Relaxed structures from a DFT study of an O vacancy near the interface of amorphous Al2O3 on amorphous SiO2

They can include metastable forms and reference structures, such as a clean host or a free molecule. Learned potentials proposed many of the starting structures, and made any amorphous part.

A periodic cell (Al104O295Si70), relaxed in HSE06:
469
Lattice="11 11 0 -11 11 0 0 0 24.3453" pbc="T T T"
Al 2.373 8.414 0.049
Al -5.647 12.001 0.135
Al 5.355 12.011 0.12
Al 2.368 19.418 0.056
Al 2.496 2.907 0.154
O 2.877 6.34 0.216
Al 2.491 13.907 0.15
O 2.868 17.339 0.216
Si -3.889 7.412 0.264
Si 7.116 7.421 0.275
O 1.039 1.953 0.38
Si -2.123 5.145 0.421
O -6.829 8.714 0.367
O 4.173 8.721 0.357
O 1.034 12.953 0.374
Si -2.118 16.155 0.429
O -6.925 13.162 0.516
O 4.068 13.159 0.509
O -8.64 10.294 0.613
O 2.355 10.296 0.595
Al -5.014 15.828 0.604
Al 5.982 15.82 0.598
Al -10.142 11.218 0.777
Al 0.851 11.217 0.762
Al -0.494 2.802 0.862
Al -0.495 13.806 0.858
O -3.37 4.351 1.154
O -4.949 6.543 1.191
O 6.051 6.55 1.196
Al -1.16 7.753 1.226
O -1.551 12.522 1.199
O 9.448 12.52 1.209
O -3.366 15.356 1.158
Al -1.16 18.761 1.245
O -2.92 8.3 1.257
O 8.084 8.305 1.273
O -1.455 6.029 1.641
Al -7.182 10.02 1.618
Al 3.814 10.036 1.598
O 1.858 7.997 1.697
O -5.872 11.194 1.742
O 5.136 11.2 1.729
O -1.455 17.036 1.653
O 1.859 18.998 1.706
O 2.631 3.69 1.779
O 2.628 14.688 1.776
Al 2.381 6.321 1.948
Al 2.38 17.319 1.948
O -5.573 15.108 2.09
O 5.424 15.1 2.084
Al -6.835 13.946 2.191
Al 4.161 13.94 2.184
O -0.089 3.542 2.408
O -0.089 14.543 2.407
O -10.386 10.86 2.526
O 0.607 10.858 2.51
O -0.491 8.52 2.596
Al -2.503 12.263 2.578
Al 8.504 12.264 2.591
O -0.483 19.523 2.612
Al -3.596 9.091 2.84
O -3.518 10.835 2.788
O 7.486 10.836 2.795
O 1.18 5.532 2.945
Al -5.574 6.772 2.93
Al 5.425 6.776 2.938
Al 7.406 9.093 2.852
Al 1.247 9.186 2.875
Al 1.253 20.187 2.89
Al -3.88 4.108 3.007
Al -0.69 5.141 2.995
O -5.199 8.455 2.966
O 5.805 8.457 2.977
Al -3.877 15.109 3.009
Al -0.687 16.142 3.001
O 1.184 16.53 2.954
O -3.924 13.269 3.102
O 7.078 13.268 3.103
Al 1.51 3.688 3.203
O 3.679 6.437 3.199
O -7.937 9.871 3.191
O 3.061 9.882 3.171
Al 1.51 14.683 3.202
O 3.68 17.433 3.196
Al -5.084 11.861 3.267
Al 5.92 11.861 3.26
O -6.594 12.986 3.638
O 4.404 12.982 3.633
O -2.252 4.382 3.692
O -2.248 15.381 3.698
Al 0.316 0.873 3.938
O 1.643 2.002 3.91
O -4.647 5.603 3.932
Al 0.309 11.873 3.92
O 1.643 12.995 3.901
O -4.635 16.608 3.933
O -1.409 12.358 3.973
O 9.597 12.356 3.988
O -2.615 8.394 4.094
O 8.394 8.396 4.101
O -0.843 6.263 4.324
Al -0.812 7.99 4.333
O -0.838 17.263 4.332
Al -0.804 18.991 4.345
O 2.759 4.071 4.437
O 2.756 15.063 4.44
O 0.973 8.537 4.511
O 0.975 19.548 4.529
Al -7.145 10.285 4.699
Al 3.856 10.287 4.677
O -5.462 10.836 4.69
O 5.541 10.837 4.684
Al 3.03 5.751 4.8
Al 3.03 16.747 4.788
Al -7.855 13.339 4.994
Al 3.146 13.332 4.991
Al -1.589 2.387 5.418
O -0.138 3.347 5.408
Al -1.874 5.189 5.351
O 0.234 10.887 5.444
Al -1.593 13.376 5.412
O -0.135 14.329 5.408
Al -1.868 16.185 5.355
O -10.759 10.895 5.47
O -7.447 8.804 5.633
O 3.556 8.799 5.598
O -8.021 11.532 5.607
O 2.982 11.528 5.594
O 4.415 5.708 5.823
Al -4.785 5.933 5.764
Al -3.117 8.208 5.805
Al 7.895 8.213 5.809
O 4.404 16.693 5.827
Al -4.774 16.937 5.761
O -3.012 6.385 5.995
Al 1.873 8.314 5.963
O -2.996 17.387 6.016
Al 1.869 19.326 5.986
O -2.631 3.649 6.067
O 6.112 7.73 6.148
O -3.035 10.033 6.115
O 7.974 10.04 6.121
O -2.622 14.645 6.072
O 2 17.585 6.133
O 2.004 6.582 6.153
O -4.904 7.723 6.171
O -1.168 8.344 6.182
Al -4.502 11.026 6.235
Al 6.499 11.027 6.23
O -1.162 19.34 6.194
Al -1.315 10.423 6.435
Al 9.688 10.442 6.451
Al 1.58 11.144 6.572
Al -9.413 11.151 6.602
O -4.431 12.662 6.617
O 6.559 12.66 6.623
O -0.709 5.494 6.731
O -1.501 12.231 6.732
O 9.499 12.248 6.743
O 3.524 13.947 6.688
O -7.474 13.96 6.68
O -0.697 16.478 6.733
Al -6.277 8.52 6.904
Al 4.727 8.514 6.866
Al -0.011 3.949 7.023
Al -0.021 14.922 7.026
O -4.895 15.589 7.011
O 6.098 15.584 7.021
Al -3.889 14.165 7.162
Al 7.111 14.162 7.163
Al 4.347 4.542 7.267
O 1.677 9.507 7.325
O -5.41 9.993 7.269
O 5.591 9.989 7.261
Al 4.341 15.531 7.271
O -9.32 9.513 7.365
Al -1.171 6.924 7.627
Al -1.172 17.913 7.617
O 1.269 1.459 7.715
O 1.559 4.238 7.677
O 1.263 12.443 7.696
O 1.548 15.218 7.687
Al 1.848 16.929 7.849
Al 1.857 5.943 7.906
O -0.897 10.48 8.178
O 10.105 10.501 8.193
Al 2.517 13.789 8.246
Al -0.495 1.332 8.333
Al 2.53 2.817 8.252
O 3.582 5.874 8.33
Al -0.495 12.305 8.325
O 3.55 16.854 8.336
O -0.869 3.129 8.368
O -0.874 14.101 8.371
O 0.462 6.975 8.48
O -2.253 8.126 8.506
O 3.98 8.711 8.482
O -7.02 8.75 8.532
O 0.475 17.953 8.462
O -2.22 19.123 8.529
O -2.291 5.709 8.743
O -2.27 16.698 8.755
Al -8.586 9.385 9.032
Al 2.415 9.357 8.975
Al -5.314 9.603 9.011
Al 5.698 9.563 8.99
O -3.644 14.312 8.962
O 7.363 14.296 8.965
O -6.732 14.598 8.953
O 4.259 14.597 8.976
Al -2.089 9.716 9.217
Al 8.925 9.72 9.236
Al -2.024 4.066 9.327
O -3.705 10.384 9.335
O 7.296 10.368 9.348
Al -2.019 15.046 9.336
Al -3.263 7.005 9.399
Al -3.233 17.998 9.411
O -4.794 7.903 9.613
O 6.235 7.893 9.598
O -5.973 11.106 9.73
O 5.001 10.979 9.801
Al 5.831 14.616 9.848
Al -5.181 14.656 9.836
O 1.933 2.744 9.942
O 1.948 13.678 9.941
O 2.392 10.806 9.96
O -8.611 10.861 9.988
Al 3.735 5.412 10.131
O 1.792 5.477 10.096
Al 3.724 16.311 10.123
O -0.208 1.073 10.184
O -0.181 12.024 10.168
O 1.762 16.424 10.161
Al 0.688 17.854 10.24
Al 0.705 6.9 10.271
O 1.904 8.227 10.295
O 1.893 19.191 10.315
O -5.392 16.299 10.406
O 5.614 16.259 10.407
Al -4.357 11.64 10.523
Al 6.6 11.556 10.583
O -1.496 9.863 10.823
O 9.543 9.87 10.835
Al 1.573 12.186 10.808
Al -9.446 12.267 10.819
O -1.261 4.16 10.887
O -2.726 12.212 10.92
O -1.218 15.147 10.88
O 8.224 12.148 11.007
O -3.222 6.747 11.128
O 4.04 6.973 11.093
Al -7.008 10.828 11.121
O 5.886 13.345 11.111
O -5.089 13.414 11.108
O -3.216 17.746 11.144
O 4.005 17.85 11.111
Al -5.143 6.952 11.212
Al 5.879 6.977 11.211
O -0.675 7.26 11.196
Al 3.943 10.569 11.163
Si -1.365 11.407 11.192
Si 9.634 11.414 11.22
O -0.672 18.237 11.181
Al 1.553 4.007 11.256
Al 1.526 14.922 11.261
Si 3.05 8.204 11.584
Si 2.935 18.959 11.62
O 3.345 4.203 11.666
O 3.324 15.115 11.677
O -7.327 9.31 11.873
O 5.718 10.792 12.012
O -5.223 10.932 11.951
Si -1.951 7.075 12.141
O 3.018 11.741 12.131
O -7.941 11.99 12.075
Si -1.932 18.059 12.147
O 0.942 2.439 12.191
O -3.437 3.929 12.241
O 0.961 13.328 12.182
O -3.398 14.974 12.232
Si -1.868 4.284 12.378
Si -1.816 15.275 12.377
O 0.974 5.131 12.504
Si 6.409 13.907 12.601
Si -4.563 13.967 12.597
O 0.908 15.923 12.584
O -0.819 11.606 12.699
O 10.225 11.644 12.707
O 2.153 7.543 12.784
O -4.993 7.763 12.767
O 6.008 7.817 12.763
O 2.021 18.331 12.775
O -1.776 5.743 13.035
O -1.731 16.734 13.041
O -2.432 8.245 13.142
O -2.41 19.227 13.15
Si -0.206 2.042 13.307
Si 3.722 4.074 13.265
Si -0.208 12.985 13.295
O 5.296 14.819 13.338
O -5.677 14.888 13.324
Si 3.694 14.965 13.27
O -1.269 3.219 13.402
O -1.254 14.179 13.386
Si 1.723 6.127 13.506
Si 6.059 11.185 13.549
Si -4.922 11.258 13.505
O 6.803 12.633 13.515
O -4.148 12.697 13.511
Si 1.648 16.939 13.559
Si 3.218 12.005 13.742
Si -7.763 12.147 13.702
Si -3.933 8.414 13.781
Si 7.096 8.399 13.798
O 3.107 5.373 14.01
O 3.117 13.601 13.954
O -7.882 13.737 13.98
O 3.057 16.233 14.049
O -4.125 10.017 14.107
O 6.921 9.994 14.159
O -6.354 11.538 14.195
O 4.627 11.41 14.257
O 2.117 11.145 14.531
O -8.866 11.252 14.452
O 0.728 6.505 14.709
O 0.159 1.777 14.848
O 0.161 12.731 14.834
O 0.694 17.376 14.764
O -4.001 7.727 15.24
O 7.024 7.68 15.24
Si 1.036 11.641 15.627
Si -9.947 11.66 15.585
Si 0.028 6.554 16.146
O 0.236 21.391 16.106
O 0.192 10.422 16.206
Si 0.001 17.523 16.194
O -1.149 5.458 16.381
O -0.627 8.011 16.422
O -1.175 16.435 16.444
O -0.633 19 16.401
Si -4.13 7.831 16.837
Si 6.877 7.822 16.836
O -9.188 12.322 16.819
O 1.814 12.36 16.815
O 1.184 6.289 17.229
Si -0.293 20.349 17.22
O -5.58 7.273 17.278
O 5.412 7.291 17.257
Si -0.316 9.337 17.284
O -3.9 9.405 17.29
O 7.12 9.4 17.262
O 1.153 17.31 17.292
O -3.175 6.712 17.504
O -3.194 17.705 17.542
O -2.82 12.161 17.606
O 8.177 12.178 17.555
O 1.719 3.756 17.666
Si -2.117 5.518 17.691
O 1.708 14.778 17.693
Si -2.145 16.505 17.747
O -2.756 4.007 17.884
O 3.228 8.329 17.937
O -7.751 8.354 17.944
O -2.782 14.995 17.933
O 9.463 9.973 18.017
Si 7.982 10.581 18.029
Si 1.873 2.233 18.124
O -1.566 9.929 18.096
Si -3.035 10.566 18.078
Si 1.867 13.251 18.133
Si 1.877 5.255 18.23
O 3.436 5.69 18.268
Si -6.766 7.122 18.325
Si 4.232 7.11 18.307
Si 1.862 16.27 18.276
O 3.419 16.712 18.304
O 0.734 8.978 18.44
O 0.749 20.007 18.388
Si 8.038 13.52 18.532
Si -2.969 13.505 18.576
O -7.693 13.009 18.838
O 3.303 13.025 18.845
O -1.227 6.066 18.937
Si -8.781 9.009 18.993
Si 2.222 9 18.998
O -1.259 17.054 18.993
O 0.759 1.734 19.211
O 2.626 10.523 19.238
O 0.756 12.73 19.211
O -4.459 13.28 19.205
O 6.551 13.29 19.172
O -8.387 10.524 19.287
O -3.734 10.754 19.538
O 7.288 10.764 19.491
O 1.128 5.271 19.675
O 1.11 16.265 19.719
O -1.93 2.433 19.801
O -1.933 13.426 19.842
O 4.726 7.246 19.86
O -6.277 7.266 19.879
Si -7.67 11.805 19.921
Si 3.337 11.795 19.898
Si -4.664 11.951 20.132
Si 6.349 11.953 20.09
Si -0.322 5.752 20.243
O -6.168 11.418 20.215
O 4.845 11.413 20.169
Si -0.34 16.743 20.289
O 2.334 19.115 20.341
O 2.358 8.13 20.357
Si 0.81 1.415 20.814
Si 0.813 12.4 20.812
O -1.27 4.707 21.019
Si -7.347 7.521 21.076
Si 3.675 7.514 21.072
O -1.273 15.694 21.077
Si -1.426 3.142 21.181
O 2.402 12.225 21.175
O -8.602 12.266 21.187
Si -1.41 14.124 21.221
O 0.008 0.115 21.306
O -0.016 11.115 21.296
O -0.021 6.835 21.371
O -0.044 17.844 21.397
O 0.06 2.618 21.575
O -4.363 12.336 21.64
O 6.644 12.313 21.605
O 0.088 13.614 21.582
O 3.371 6.196 21.938
O 3.357 17.199 21.938
O -6.719 8.63 22.068
O 4.32 8.619 22.055
O -1.074 8.976 22.108
O -1.084 19.996 22.126
O -2.466 2.863 22.379
O -2.424 13.816 22.433
Si -0.891 10.509 22.534
Si 10.12 10.53 22.544
Si 0.001 7.864 22.602
Si -0.01 18.882 22.619
O -2.327 11.214 22.718
O 8.702 11.269 22.718
Si -3.285 12.501 22.809
Si 7.709 12.53 22.777
O 1.51 8.339 22.929
O 1.503 19.35 22.936
O 2.49 4.069 23.266
Si 3.425 5.366 23.32
O 2.483 15.069 23.263
Si 3.416 16.367 23.319
Si -5.962 9.15 23.36
Si 5.05 9.156 23.356
O -5.887 10.72 23.379
O 5.112 10.727 23.369
O -4.552 8.364 23.528
O 6.464 8.382 23.542
O -6.045 15.913 23.617
O 4.946 15.914 23.615
O -3.021 6.223 23.893
O -3.018 17.232 23.903
O -0.539 7.362 24.041
O -0.175 10.511 23.961
O -0.17 21.518 23.975
O 6.868 12.75 24.133
O -0.543 18.378 24.059
O -1.03 4.149 24.23
O -4.119 12.719 24.17
O -1.021 15.166 24.237
